Relaxed structures from a DFT study of these cases:
- (diisopropylamino)silane adsorbed on a full inhibitor layer of butanethiol (bound by BuSH → C4H9S* + ½ H2; 6.1 per nm²) on bare Cu(111)
- the reaction SiH3(NiPr2) → SiH2(NiPr2)* + H* (SiH3(NiPr2) = (diisopropylamino)silane) at a full inhibitor layer of butanethiol (bound by BuSH → C4H9S* + ½ H2; 6.1 per nm²) on bare Cu(111)
- the reaction [C4H9S]* + SiH3(NiPr2) → NiPr2* + [C4H9S]SiH3 (SiH3(NiPr2) = (diisopropylamino)silane) at a full inhibitor layer of butanethiol (bound by BuSH → C4H9S* + ½ H2; 6.1 per nm²) on bare Cu(111)
- the reaction SiH3(NiPr2) → C6H16NSi* + H* (by C-H scission; SiH3(NiPr2) = (diisopropylamino)silane) at a full inhibitor layer of butanethiol (bound by BuSH → C4H9S* + ½ H2; 6.1 per nm²) on bare Cu(111)
- (diisopropylamino)silane adsorbed on a full inhibitor layer of butanethiol (bound by BuSH → C4H9S* + ½ H2; 6.1 per nm²), less one molecule per cell, on bare Cu(111)
- the reaction SiH3(NiPr2) → SiH2(NiPr2)* + H* (SiH3(NiPr2) = (diisopropylamino)silane) at a full inhibitor layer of butanethiol (bound by BuSH → C4H9S* + ½ H2; 6.1 per nm²), less one molecule per cell, on bare Cu(111)
- the reaction SiH3(NiPr2) → C6H16NSi* + H* (by C-H scission; SiH3(NiPr2) = (diisopropylamino)silane) at a full inhibitor layer of butanethiol (bound by BuSH → C4H9S* + ½ H2; 6.1 per nm²), less one molecule per cell, on bare Cu(111)
- the reaction [C4H9S]* + SiH3(NiPr2) → NiPr2* + [C4H9S]SiH3 (SiH3(NiPr2) = (diisopropylamino)silane) at a full inhibitor layer of butanethiol (bound by BuSH → C4H9S* + ½ H2; 6.1 per nm²), less one molecule per cell, on bare Cu(111)

They can include metastable forms and reference structures, such as a clean host or a free molecule. Learned potentials proposed many of the starting structures, and made any amorphous part.

A slab (C38Cu108H89NS8Si), relaxed in r2SCAN+rVV10 with the first 54 atoms held:
245
Lattice="13.0813 0 0 -6.5407 11.3288 0 0 0 30" pbc="T T F"
Cu 2.907 0 6
Cu 7.267 0 6
Cu 11.628 0 6
Cu 0.727 1.259 6
Cu 5.087 1.259 6
Cu 9.448 1.259 6
Cu -1.454 2.518 6
Cu 2.907 2.518 6
Cu 7.267 2.518 6
Cu 0.727 3.776 6
Cu 5.087 3.776 6
Cu 9.448 3.776 6
Cu -1.454 5.035 6
Cu 2.907 5.035 6
Cu 7.267 5.035 6
Cu -3.634 6.294 6
Cu 0.727 6.294 6
Cu 5.087 6.294 6
Cu -1.454 7.553 6
Cu 2.907 7.553 6
Cu 7.267 7.553 6
Cu -3.634 8.811 6
Cu 0.727 8.811 6
Cu 5.087 8.811 6
Cu -5.814 10.07 6
Cu -1.453 10.07 6
Cu 2.907 10.07 6
Cu 1.454 0 8.056
Cu 5.814 0 8.056
Cu 10.174 0 8.056
Cu -0.727 1.259 8.056
Cu 3.634 1.259 8.056
Cu 7.994 1.259 8.056
Cu 1.454 2.518 8.056
Cu 5.814 2.518 8.056
Cu 10.174 2.518 8.056
Cu -0.727 3.776 8.056
Cu 3.634 3.776 8.056
Cu 7.994 3.776 8.056
Cu -2.907 5.035 8.056
Cu 1.454 5.035 8.056
Cu 5.814 5.035 8.056
Cu -0.727 6.294 8.056
Cu 3.634 6.294 8.056
Cu 7.994 6.294 8.056
Cu -2.907 7.553 8.056
Cu 1.454 7.553 8.056
Cu 5.814 7.553 8.056
Cu -5.087 8.811 8.056
Cu -0.727 8.811 8.056
Cu 3.634 8.811 8.056
Cu -2.907 10.07 8.056
Cu 1.454 10.07 8.056
Cu 5.814 10.07 8.056
Cu 2.161 1.238 10.143
Cu 6.513 1.247 10.133
Cu 10.887 1.248 10.115
Cu -0.002 2.523 10.103
Cu 4.335 2.509 10.115
Cu 8.712 2.508 10.087
Cu 6.546 3.749 10.091
Cu 2.18 3.758 10.108
Cu 10.896 3.769 10.126
Cu -0.012 5.011 10.148
Cu 4.371 5.015 10.097
Cu 8.699 5.025 10.107
Cu -2.179 6.286 10.121
Cu 2.178 6.283 10.095
Cu 6.541 6.286 10.075
Cu -0.02 7.539 10.08
Cu 4.353 7.533 10.087
Cu 8.731 7.523 10.106
Cu -2.203 8.804 10.139
Cu 2.151 8.8 10.125
Cu 6.525 8.802 10.125
Cu -4.369 10.057 10.109
Cu -0.014 10.07 10.094
Cu 4.35 10.061 10.079
Cu -6.528 11.318 10.114
Cu -2.19 11.304 10.103
Cu 2.175 11.313 10.094
Cu 9.461 1.265 12.142
Cu 7.255 2.536 12.143
Cu -1.455 2.573 12.135
Cu 5.097 3.689 12.136
Cu 9.39 3.741 12.121
Cu 3.006 5.017 12.096
Cu 7.241 5.021 12.139
Cu 0.695 6.319 12.102
Cu 5.119 6.347 12.108
Cu 2.903 7.515 12.131
Cu 7.277 7.491 12.104
Cu 0.693 8.809 12.148
Cu 5.086 8.796 12.137
Cu 2.885 10.111 12.13
Cu 0.721 11.279 12.137
Cu 5.086 11.254 12.093
Cu 5.065 1.237 12.161
Cu 0.692 1.28 12.211
Cu 2.9 2.525 12.226
Cu -1.41 5.038 12.22
Cu 9.441 6.252 12.173
Cu -1.474 7.516 12.158
Cu -3.631 8.765 12.17
Cu -5.817 10.085 12.175
Cu -1.451 10.106 12.165
Cu -3.644 11.245 12.158
Cu 0.78 3.857 12.3
H 1.428 2.544 13.087
H 1.201 6.885 13.613
H 3.106 5.465 13.827
S 12.056 1.063 13.916
S 7.974 1.275 13.903
S 5.707 5.012 13.901
S 3.602 8.82 13.894
S 7.99 8.792 13.942
S 3.675 1.079 13.999
S 10.184 4.987 13.958
Si 1.58 5.373 13.996
S -0.91 8.845 13.981
H -0.339 3.626 14.711
H 5.665 0.263 15.118
H -6.122 10.883 15.074
H 7.484 4.074 15.219
H 1.046 8.138 15.232
H 0.878 9.901 15.213
C 0.08 0.56 15.313
H 9.752 0.564 15.336
H 0.956 1.211 15.298
H 9.646 2.331 15.267
C 6.861 4.963 15.34
H 7.484 5.852 15.259
H 9.166 6.704 15.305
H 5.208 7.712 15.293
H 5.466 9.459 15.26
C 4.902 0.994 15.385
C 9.065 1.411 15.388
H 5.373 1.981 15.405
H -2.167 6.716 15.45
C 4.71 8.683 15.365
H -3.185 8.837 15.423
C 0.337 8.96 15.352
H -4.051 10.371 15.394
C -3.045 6.068 15.458
C -4.175 9.291 15.476
H 2.914 3.017 15.699
N 1.471 5.364 15.736
C -0.26 3.634 15.797
H 3.505 5.372 15.819
H -0.545 5.744 15.921
H 0.482 2.901 16.088
H -1.225 3.316 16.181
C 0.159 4.998 16.304
C 2.7 5.026 16.474
C 12.388 0.627 16.624
H 11.712 1.479 16.603
H 5.351 4.106 16.559
C 6.034 4.953 16.612
H 5.413 5.853 16.618
H 3.109 8.062 16.626
C 3.889 8.825 16.634
H 3.364 9.789 16.619
H 7.648 0.489 16.698
C 4.216 0.663 16.702
C 8.249 1.403 16.663
H 7.533 2.232 16.651
C 2.889 3.532 16.663
H -2.371 4.476 16.716
H 8.993 4.659 16.683
C 9.923 5.223 16.716
H 7.917 7.818 16.701
C -4.938 8.892 16.726
C -0.377 8.892 16.69
H 7.173 9.391 16.731
H -1.151 9.662 16.73
H -2.536 10.925 16.729
H 5.199 11.08 16.703
H 3.243 1.156 16.753
H -0.899 7.932 16.771
H 3.816 3.325 17.196
H 2.088 3.107 17.267
H 0.89 1.569 17.724
H 5.47 2.046 17.777
C 0.08 5.027 17.825
C 2.87 5.76 17.812
H 1.319 8.276 17.849
H 1.094 10.002 17.807
C 0.192 0.738 17.86
H 9.857 0.67 17.879
C 5.047 1.046 17.925
C 9.135 1.491 17.902
H 9.727 2.413 17.851
H 7.473 3.996 17.878
C 6.827 4.878 17.909
H 3.905 6.064 17.932
H 2.255 6.652 17.853
H 5.263 7.766 17.923
C 4.724 8.721 17.909
C 0.553 9.052 17.885
H 5.501 9.488 17.892
H 5.907 0.376 18.007
H 7.491 5.742 17.972
C -3.073 6.031 18.006
H -2.137 6.597 18.011
H -3.865 6.777 18.017
H -3.197 8.756 17.991
C -4.181 9.232 18.01
H -3.986 10.305 18.033
H -5.73 11.175 17.954
H -0.921 4.724 18.112
H 0.268 6.013 18.25
H 0.762 4.314 18.282
H 2.618 5.137 18.671
C 12.484 0.954 19.144
H 11.909 1.883 19.098
H 5.225 4.021 19.112
C 4.252 1.023 19.224
C 8.37 1.448 19.219
H 3.402 1.71 19.174
C 5.972 4.817 19.169
C 3.912 8.884 19.189
C -0.183 8.983 19.216
H 3.355 9.825 19.18
H 11.777 0.139 19.321
H 7.841 0.499 19.34
H 7.625 2.246 19.278
H -2.409 4.407 19.311
C 9.914 5.193 19.278
H 5.441 5.754 19.344
H 7.857 7.789 19.272
H -0.688 8.021 19.336
H 3.189 8.077 19.317
C -4.932 8.842 19.279
H -0.945 9.763 19.286
H 3.855 0.028 19.437
H 8.946 4.701 19.366
H 7.234 9.428 19.391
H 0.065 1.012 20.011
H 6.593 4.627 20.048
H 4.874 1.318 20.073
H 9.048 1.561 20.069
H 4.563 8.89 20.067
H 0.501 9.107 20.059
H -3.03 5.817 20.165
H -4.319 9.011 20.167

A slab (C38Cu108H89NS8Si), relaxed in r2SCAN+rVV10 with the first 54 atoms held:
245
Lattice="13.0813 0 0 -6.5407 11.3288 0 0 0 30" pbc="T T F"
Cu 2.907 0 6
Cu 7.267 0 6
Cu 11.628 0 6
Cu 0.727 1.259 6
Cu 5.087 1.259 6
Cu 9.448 1.259 6
Cu -1.454 2.518 6
Cu 2.907 2.518 6
Cu 7.267 2.518 6
Cu 0.727 3.776 6
Cu 5.087 3.776 6
Cu 9.448 3.776 6
Cu -1.454 5.035 6
Cu 2.907 5.035 6
Cu 7.267 5.035 6
Cu -3.634 6.294 6
Cu 0.727 6.294 6
Cu 5.087 6.294 6
Cu -1.454 7.553 6
Cu 2.907 7.553 6
Cu 7.267 7.553 6
Cu -3.634 8.811 6
Cu 0.727 8.811 6
Cu 5.087 8.811 6
Cu -5.814 10.07 6
Cu -1.453 10.07 6
Cu 2.907 10.07 6
Cu 1.454 0 8.056
Cu 5.814 0 8.056
Cu 10.174 0 8.056
Cu -0.727 1.259 8.056
Cu 3.634 1.259 8.056
Cu 7.994 1.259 8.056
Cu 1.454 2.518 8.056
Cu 5.814 2.518 8.056
Cu 10.174 2.518 8.056
Cu -0.727 3.776 8.056
Cu 3.634 3.776 8.056
Cu 7.994 3.776 8.056
Cu -2.907 5.035 8.056
Cu 1.454 5.035 8.056
Cu 5.814 5.035 8.056
Cu -0.727 6.294 8.056
Cu 3.634 6.294 8.056
Cu 7.994 6.294 8.056
Cu -2.907 7.553 8.056
Cu 1.454 7.553 8.056
Cu 5.814 7.553 8.056
Cu -5.087 8.811 8.056
Cu -0.727 8.811 8.056
Cu 3.634 8.811 8.056
Cu -2.907 10.07 8.056
Cu 1.454 10.07 8.056
Cu 5.814 10.07 8.056
Cu 2.164 1.234 10.136
Cu 6.51 1.241 10.128
Cu 10.881 1.241 10.114
Cu -0.003 2.519 10.102
Cu 4.348 2.524 10.131
Cu 8.709 2.502 10.089
Cu 6.543 3.745 10.104
Cu 2.175 3.754 10.096
Cu 10.897 3.755 10.119
Cu -0.011 5.004 10.136
Cu 4.361 5.01 10.079
Cu 8.705 5.013 10.094
Cu -2.18 6.279 10.102
Cu 2.178 6.279 10.091
Cu 6.537 6.27 10.095
Cu -0.02 7.532 10.073
Cu 4.346 7.532 10.077
Cu 8.725 7.515 10.102
Cu -2.208 8.801 10.129
Cu 2.143 8.799 10.116
Cu 6.526 8.794 10.123
Cu -4.367 10.058 10.108
Cu -0.02 10.067 10.093
Cu 4.347 10.054 10.077
Cu -6.532 11.317 10.107
Cu -2.191 11.309 10.11
Cu 2.17 11.308 10.086
Cu 9.449 1.243 12.137
Cu 7.246 2.518 12.148
Cu -1.45 2.551 12.14
Cu 9.406 3.703 12.123
Cu 2.982 5.006 12.092
Cu 7.317 4.983 12.141
Cu 0.691 6.308 12.096
Cu 5.053 6.316 12.085
Cu 7.264 7.449 12.115
Cu -1.481 7.495 12.134
Cu 2.876 7.515 12.123
Cu 0.671 8.802 12.142
Cu 5.079 8.772 12.135
Cu 2.872 10.104 12.117
Cu 5.077 11.235 12.089
Cu 0.705 11.265 12.138
Cu 0.7 1.278 12.201
Cu 5.067 1.275 12.171
Cu 2.908 2.537 12.191
Cu 5.117 3.784 12.194
Cu -1.404 5.027 12.187
Cu 9.468 6.236 12.151
Cu -3.646 8.756 12.159
Cu -5.825 10.096 12.153
Cu -1.467 10.108 12.16
Cu -3.645 11.254 12.175
Cu 0.773 3.843 12.308
H 1.454 2.534 13.083
H 1.216 6.886 13.596
S 12.058 1.047 13.91
S 7.951 1.215 13.907
S 10.14 4.852 13.924
S 5.979 5.209 13.935
H 3.096 5.428 13.886
S 3.565 8.826 13.881
S 7.915 8.789 13.893
S 3.701 1.065 14.011
Si 1.564 5.371 13.994
S -0.999 8.78 13.957
H -0.145 3.412 14.806
H 8.523 6.197 15.113
H -6.002 10.973 15.056
H -1.066 11.164 15.096
H 0.9 7.988 15.248
H 9.731 0.362 15.264
C 0.115 0.616 15.304
H 0.927 1.344 15.304
H 9.665 2.13 15.306
H 5.149 7.725 15.305
H 5.393 9.475 15.283
H 0.779 9.755 15.261
C 4.89 0.708 15.384
C 9.065 1.219 15.382
H 5.565 1.561 15.417
H 6.758 3.519 15.434
C 9.487 5.768 15.394
H -3.282 8.627 15.386
C 4.641 8.691 15.371
C 0.209 8.826 15.361
C -4.232 9.158 15.445
H -4.02 10.225 15.388
H 4.994 3.651 15.483
C 5.922 4.221 15.497
H -0.658 5.743 15.598
H -2.883 6.582 15.557
H 2.572 2.949 15.732
N 1.362 5.379 15.724
C -0.382 3.644 15.844
H 3.377 5.322 15.919
H -1.444 3.451 15.962
C -0.008 5.071 16.177
H 0.163 2.967 16.492
H 8.541 4.192 16.524
C 2.531 4.975 16.52
C 12.425 0.603 16.616
H 11.741 1.45 16.644
C 9.399 4.864 16.617
H 6.911 5.754 16.623
H 7.733 7.745 16.619
H 3 8.069 16.584
C 3.791 8.822 16.624
H 3.279 9.791 16.616
H 7.666 0.241 16.676
C 4.156 0.517 16.702
H 3.263 1.144 16.728
C 8.269 1.154 16.669
H 7.555 1.983 16.703
C 2.682 3.473 16.685
H 10.274 4.218 16.652
C 6.017 5.133 16.715
H 5.176 5.83 16.706
H -1.095 7.796 16.716
C -0.553 8.748 16.673
C -5.034 8.791 16.681
H 7.123 9.373 16.695
H -1.315 9.529 16.7
H 5.248 11.045 16.655
H -2.745 10.823 16.759
H 3.664 3.236 17.089
H 1.95 3.086 17.394
H 0.953 1.478 17.737
C -0.259 5.323 17.656
C 0.243 0.655 17.847
H 5.553 1.755 17.756
H -1.329 5.277 17.834
H 9.891 0.392 17.855
C 5.02 0.817 17.922
C 9.162 1.205 17.904
H 9.747 2.131 17.882
C 2.67 5.646 17.886
C 9.337 5.642 17.927
H -2.948 6.392 17.926
H 2.366 6.687 17.853
H 5.096 7.7 17.921
H 1.109 8.104 17.867
C 4.605 8.678 17.908
C 0.343 8.88 17.898
H 5.417 9.408 17.898
H 0.89 9.826 17.85
H -5.685 11.083 17.898
H 5.798 0.056 18.019
H 6.9 3.674 18.02
C 6.045 4.358 18.033
H 8.409 6.211 17.978
H 0.102 6.289 17.994
H -3.34 8.428 17.959
C -4.255 9.025 17.976
H -3.926 10.064 18.012
H 5.161 3.721 18.091
H 3.715 5.615 18.185
H 0.197 4.544 18.27
H 2.1 5.144 18.666
C 12.549 0.833 19.145
H 11.977 1.766 19.132
C 4.221 0.914 19.215
C 8.392 1.115 19.215
H 3.473 1.709 19.153
H 8.69 4.011 19.216
H 10.434 4.23 19.161
C 9.479 4.762 19.163
H 7.6 7.732 19.23
C 8.031 8.733 19.242
C -0.432 8.79 19.205
C 3.793 8.872 19.183
H 3.29 9.842 19.187
H 11.838 0.018 19.305
H 7.868 0.161 19.307
H 7.639 1.904 19.294
C 6.099 5.203 19.301
H -0.954 7.833 19.29
H 3.024 8.106 19.299
H -1.186 9.578 19.273
H 7.012 5.79 19.363
H 5.259 5.896 19.37
H 7.203 9.435 19.362
H -2.851 11.314 19.435
H 0.139 0.862 20.006
H 4.871 1.13 20.067
H 9.064 1.209 20.072
H 9.433 5.357 20.078
H -4.418 8.815 20.129
H 4.437 8.827 20.065
H 0.23 8.886 20.069
H 6.066 4.562 20.186

A slab (C32Cu108H72S8), relaxed in r2SCAN+rVV10 with the first 54 atoms held:
220
Lattice="13.0813 0 0 -6.5407 11.3288 0 0 0 27.5" pbc="T T F"
Cu 2.907 0 6
Cu 7.267 0 6
Cu 11.628 0 6
Cu 0.727 1.259 6
Cu 5.087 1.259 6
Cu 9.448 1.259 6
Cu -1.454 2.518 6
Cu 2.907 2.518 6
Cu 7.267 2.518 6
Cu 0.727 3.776 6
Cu 5.087 3.776 6
Cu 9.448 3.776 6
Cu -1.454 5.035 6
Cu 2.907 5.035 6
Cu 7.267 5.035 6
Cu -3.634 6.294 6
Cu 0.727 6.294 6
Cu 5.087 6.294 6
Cu -1.454 7.553 6
Cu 2.907 7.553 6
Cu 7.267 7.553 6
Cu -3.634 8.811 6
Cu 0.727 8.811 6
Cu 5.087 8.811 6
Cu -5.814 10.07 6
Cu -1.453 10.07 6
Cu 2.907 10.07 6
Cu 1.454 0 8.055
Cu 5.814 0 8.055
Cu 10.174 0 8.055
Cu -0.727 1.259 8.055
Cu 3.634 1.259 8.055
Cu 7.994 1.259 8.055
Cu 1.454 2.518 8.055
Cu 5.814 2.518 8.055
Cu 10.174 2.518 8.055
Cu -0.727 3.776 8.055
Cu 3.634 3.776 8.055
Cu 7.994 3.776 8.055
Cu -2.907 5.035 8.055
Cu 1.454 5.035 8.055
Cu 5.814 5.035 8.055
Cu -0.727 6.294 8.055
Cu 3.634 6.294 8.055
Cu 7.994 6.294 8.055
Cu -2.907 7.553 8.055
Cu 1.454 7.553 8.055
Cu 5.814 7.553 8.055
Cu -5.087 8.811 8.055
Cu -0.727 8.811 8.055
Cu 3.634 8.811 8.055
Cu -2.907 10.07 8.055
Cu 1.454 10.07 8.055
Cu 5.814 10.07 8.055
Cu 2.172 1.246 10.146
Cu 6.526 1.24 10.129
Cu 10.889 1.253 10.136
Cu -0.013 2.507 10.076
Cu 4.355 2.508 10.086
Cu 8.714 2.515 10.092
Cu 2.183 3.749 10.084
Cu 6.543 3.756 10.108
Cu 10.888 3.767 10.125
Cu -0.026 5.025 10.093
Cu 4.352 5.035 10.089
Cu 8.687 5.026 10.111
Cu -2.183 6.291 10.103
Cu 2.183 6.302 10.085
Cu 6.526 6.288 10.111
Cu -0.006 7.541 10.078
Cu 4.362 7.528 10.113
Cu 8.727 7.521 10.102
Cu -2.188 8.798 10.132
Cu 2.171 8.801 10.142
Cu 6.534 8.807 10.127
Cu -4.357 10.065 10.106
Cu 0.004 10.063 10.101
Cu 4.362 10.068 10.094
Cu -2.18 11.307 10.106
Cu 2.183 11.31 10.096
Cu 6.545 11.314 10.102
Cu 0.732 1.297 12.149
Cu 9.446 1.267 12.14
Cu 9.382 3.741 12.139
Cu 0.753 3.798 12.094
Cu 5.067 3.787 12.099
Cu 2.888 5.025 12.105
Cu 0.767 6.264 12.094
Cu 7.286 7.493 12.111
Cu -3.604 8.765 12.146
Cu 5.096 8.78 12.137
Cu -1.439 10.108 12.149
Cu 2.906 10.11 12.145
Cu 0.728 11.262 12.146
Cu 5.086 11.273 12.138
Cu 5.081 1.282 12.151
Cu -1.445 2.589 12.154
Cu 2.896 2.604 12.174
Cu 7.228 2.555 12.155
Cu 7.253 5.006 12.187
Cu -1.352 5.06 12.176
Cu -3.599 6.24 12.16
Cu 5.042 6.259 12.207
Cu -1.422 7.483 12.151
Cu 2.886 7.46 12.184
Cu 0.724 8.769 12.162
Cu -5.817 10.125 12.151
Cu -3.631 11.275 12.168
S 3.606 1.229 13.921
S 7.929 1.232 13.9
S 12.286 1.256 13.891
S 10.301 4.783 13.915
S -0.865 8.767 13.936
S 3.594 8.835 13.888
S -5.066 8.905 13.884
S 6.239 5.746 14.056
H 4.678 4.147 15.048
H 8.76 6.229 15.106
H 9.688 0.276 15.229
H 0.995 2.195 15.208
H 1.006 7.837 15.155
H 0.953 0.43 15.312
H 5.559 1.581 15.292
H 9.715 2.048 15.286
H 6.379 3.716 15.337
C 5.66 4.541 15.327
H 5.443 8.154 15.26
C 0.333 8.675 15.346
H 0.92 9.596 15.315
H 5.224 9.918 15.271
H -3.725 10.305 15.291
H -1.522 11.228 15.332
C 4.684 0.94 15.399
C 9.07 1.169 15.356
C 0.34 1.334 15.352
C 9.72 5.771 15.362
H -3.216 8.619 15.382
C 4.708 8.957 15.357
C -4.082 9.279 15.402
H -2.612 6.553 15.501
H 8.777 4.169 16.438
H 7.6 0.27 16.643
C 8.271 1.139 16.645
C -0.466 1.426 16.633
H -1.071 2.339 16.614
C 9.61 4.869 16.581
H 4.83 6.032 16.629
H -0.994 7.584 16.633
H 3.357 7.891 16.637
H 7.703 8.088 16.627
C 3.896 8.846 16.634
H 3.125 9.626 16.648
H 2.994 0.638 16.694
H 11.906 0.592 16.675
C 3.918 1.224 16.677
H 7.621 2.022 16.687
H 3.603 2.274 16.682
H 10.517 4.258 16.662
C 5.634 5.287 16.654
H 6.569 5.854 16.749
C -0.427 8.522 16.651
C -4.915 9.082 16.653
H -1.169 9.325 16.734
H 7.338 9.799 16.664
H 9.841 0.252 17.818
H 1.124 2.241 17.837
H 4.541 3.831 17.8
H 8.533 6.295 17.784
H 1.209 7.728 17.8
H 1.016 0.495 17.88
C 4.747 0.92 17.922
C 9.158 1.105 17.885
C 0.412 1.409 17.88
H 5.674 1.496 17.886
H 9.792 1.997 17.896
H 6.282 3.652 17.88
C 5.475 4.394 17.875
C 9.416 5.653 17.874
H 5.516 8.16 17.868
H -3.262 8.499 17.893
C 0.482 8.543 17.875
C 4.76 8.952 17.886
C -4.077 9.228 17.919
H 1.066 9.469 17.874
H 5.315 9.897 17.863
H -3.597 10.211 17.922
H -1.489 11.195 17.901
H -2.812 6.327 18.01
H 8.423 4.08 18.985
C 9.276 4.754 19.093
H 7.746 0.115 19.205
H 11.992 0.641 19.247
C 8.359 1.02 19.178
C 4.01 1.216 19.222
C -0.397 1.484 19.168
H -0.992 2.399 19.205
H 10.167 4.136 19.229
C 5.496 5.184 19.176
H 4.673 5.902 19.21
H -0.863 7.492 19.216
H 3.382 7.936 19.22
H 7.716 8.07 19.228
C -0.296 8.427 19.179
C 3.953 8.867 19.174
C -4.884 9.052 19.198
H 3.238 9.69 19.249
H 3.1 0.617 19.311
H 7.682 1.872 19.281
H 3.713 2.266 19.275
H 6.428 5.748 19.275
H -1.011 9.248 19.284
H 7.407 9.804 19.275
H 0.249 1.469 20.049
H 5.408 4.531 20.047
H 9.129 5.334 20.007
H 0.368 8.448 20.045
H 4.636 1.002 20.09
H 9.013 1.009 20.053
H 4.601 8.905 20.053
H -4.251 9.14 20.084
